Relaxed structures: Sc2S2Te

In Sc2S2Te, every Sc atom was replaced by Ga or In. Each began in the structure of Sc2S2Te, and the atoms and the lattice relaxed within its symmetry.

Sc2S2Te (Immm), relaxed in r2SCAN (VASP):
{"group": "Immm", "cell": {"a": 3.916, "b": 5.1, "c": 12.641}, "sites": [["S", "4j", 0, 0.5, 0.1971], ["Sc", "4i", 0, 0, 0.1703], ["Te", "2b", 0, 0.5, 0.5]]}

Sc2S2Te (Immm), relaxed in PBEsol (VASP):
{"group": "Immm", "cell": {"a": 3.851, "b": 5.057, "c": 12.411}, "sites": [["S", "4j", 0, 0.5, 0.1929], ["Sc", "4i", 0, 0, 0.1722], ["Te", "2b", 0, 0.5, 0.5]]}

Sc2S2Te (Immm), relaxed in TM (VASP):
{"group": "Immm", "cell": {"a": 3.872, "b": 5.1, "c": 12.46}, "sites": [["S", "4j", 0, 0.5, 0.192], ["Sc", "4i", 0, 0, 0.172], ["Te", "2b", 0, 0.5, 0.5]]}

Sc2S2Te (Immm), relaxed in WC (SIESTA):
{"group": "Immm", "cell": {"a": 3.861, "b": 5.072, "c": 12.438}, "sites": [["S", "4j", 0, 0.5, 0.1928], ["Sc", "4i", 0, 0, 0.1726], ["Te", "2b", 0, 0.5, 0.5]]}

Ga2S2Te (Immm), unstable to distortion according to a learned potential, relaxed in PBEsol (VASP) (doubtful: two programs disagree under PBEsol):
{"group": "Immm", "cell": {"a": 3.549, "b": 5.216, "c": 12.086}, "sites": [["Ga", "4i", 0, 0, 0.1806], ["S", "4j", 0, 0.5, 0.1919], ["Te", "2b", 0, 0.5, 0.5]]}

Ga2S2Te (Immm), unstable to distortion according to a learned potential, relaxed in TM (VASP):
{"group": "Immm", "cell": {"a": 3.542, "b": 5.22, "c": 11.981}, "sites": [["Ga", "4i", 0, 0, 0.1806], ["S", "4j", 0, 0.5, 0.1897], ["Te", "2b", 0, 0.5, 0.5]]}

Ga2S2Te (Immm), unstable to distortion according to a learned potential, relaxed in WC (SIESTA):
{"group": "Immm", "cell": {"a": 3.58, "b": 5.264, "c": 12.163}, "sites": [["Ga", "4i", 0, 0, 0.1807], ["S", "4j", 0, 0.5, 0.1908], ["Te", "2b", 0, 0.5, 0.5]]}

In2S2Te (Immm), unstable to distortion according to a learned potential, relaxed in PBEsol (VASP):
{"group": "Immm", "cell": {"a": 3.839, "b": 5.426, "c": 12.87}, "sites": [["In", "4i", 0, 0, 0.1742], ["S", "4j", 0, 0.5, 0.1941], ["Te", "2b", 0, 0.5, 0.5]]}

In2S2Te (Immm), unstable to distortion according to a learned potential, relaxed in TM (VASP):
{"group": "Immm", "cell": {"a": 3.841, "b": 5.43, "c": 12.711}, "sites": [["In", "4i", 0, 0, 0.1753], ["S", "4j", 0, 0.5, 0.1903], ["Te", "2b", 0, 0.5, 0.5]]}

In2S2Te (Immm), unstable to distortion according to a learned potential, relaxed in WC (SIESTA):
{"group": "Immm", "cell": {"a": 3.883, "b": 5.466, "c": 12.947}, "sites": [["In", "4i", 0, 0, 0.1735], ["S", "4j", 0, 0.5, 0.1942], ["Te", "2b", 0, 0.5, 0.5]]}

In2S2Te (Immm), held on the lattice of Sc2S2Te, relaxed in r2SCAN (VASP):
{"group": "Immm", "cell": {"a": 3.917, "b": 5.1, "c": 12.639}, "sites": [["In", "4i", 0, 0, 0.1672], ["S", "4j", 0, 0.5, 0.1966], ["Te", "2b", 0, 0.5, 0.5]]}

In2S2Te (Immm), held on the lattice of Sc2S2Te, relaxed in PBEsol (VASP):
{"group": "Immm", "cell": {"a": 3.854, "b": 5.056, "c": 12.405}, "sites": [["In", "4i", 0, 0, 0.1706], ["S", "4j", 0, 0.5, 0.1905], ["Te", "2b", 0, 0.5, 0.5]]}

In2S2Te (Immm), held on the lattice of Sc2S2Te, relaxed in TM (VASP):
{"group": "Immm", "cell": {"a": 3.875, "b": 5.099, "c": 12.456}, "sites": [["In", "4i", 0, 0, 0.1703], ["S", "4j", 0, 0.5, 0.1906], ["Te", "2b", 0, 0.5, 0.5]]}

In2S2Te (Immm), held on the lattice of Sc2S2Te, relaxed in WC (SIESTA):
{"group": "Immm", "cell": {"a": 3.864, "b": 5.071, "c": 12.434}, "sites": [["In", "4i", 0, 0, 0.1707], ["S", "4j", 0, 0.5, 0.1888], ["Te", "2b", 0, 0.5, 0.5]]}
